Relaxed structures from a DFT study of gaseous Mo(CO)4(PF3); name: tetracarbonyl(trifluorophosphine)molybdenum

They can include metastable forms and fragments. An ion may have rearranged or come apart. Learned potentials proposed many of the starting structures.

The neutral form of Mo(CO)4(PF3) (4 C, 3 F, 1 Mo, 4 O and 1 P atoms, singlet), relaxed in ωB97X-D3(BJ):
13
pbc="F F F"
Mo 0.469 0.515 -0.069
C 0.36 2.571 -0.016
O 0.212 3.7 0.028
C 0.773 0.457 1.963
O 0.881 0.408 3.097
C -1.441 0.458 0.236
O -2.578 0.427 0.418
C 0.121 0.526 -2.095
O -0.134 0.518 -3.206
F 1.664 -2.706 -0.271
P 0.382 -1.817 -0.089
F -0.197 -2.541 1.171
F -0.512 -2.516 -1.166

The cation of Mo(CO)4(PF3) (4 C, 3 F, 1 Mo, 4 O and 1 P atoms, charge +1, doublet), relaxed in ωB97X-D3(BJ):
13
pbc="F F F"
Mo 0.412 0.516 -0.026
C 0.412 2.64 -0.056
O 0.366 3.766 -0.087
C 0.685 0.365 2.064
O 0.802 0.259 3.181
C -1.59 0.396 0.093
O -2.72 0.325 0.153
C 0.177 0.66 -2.112
O 0.015 0.749 -3.225
F 1.526 -2.616 -0.725
P 0.375 -1.89 0.006
F 0.397 -2.611 1.371
F -0.858 -2.561 -0.637

The anion of Mo(CO)4(PF3) (4 C, 3 F, 1 Mo, 4 O and 1 P atoms, charge -1, doublet), relaxed in ωB97X-D3(BJ):
13
pbc="F F F"
Mo -0.755 -0.158 0.092
C -1.334 1.387 -1.087
O -1.635 2.274 -1.766
C -0.914 1.03 1.727
O -0.972 1.714 2.659
C -0.447 -1.765 1.3
O -0.237 -2.674 1.982
C -0.859 -1.407 -1.51
O -0.884 -2.112 -2.426
F 2.521 -0.337 0.771
P 1.388 0.29 -0.168
F 1.954 1.781 -0.049
F 2.175 -0.024 -1.524
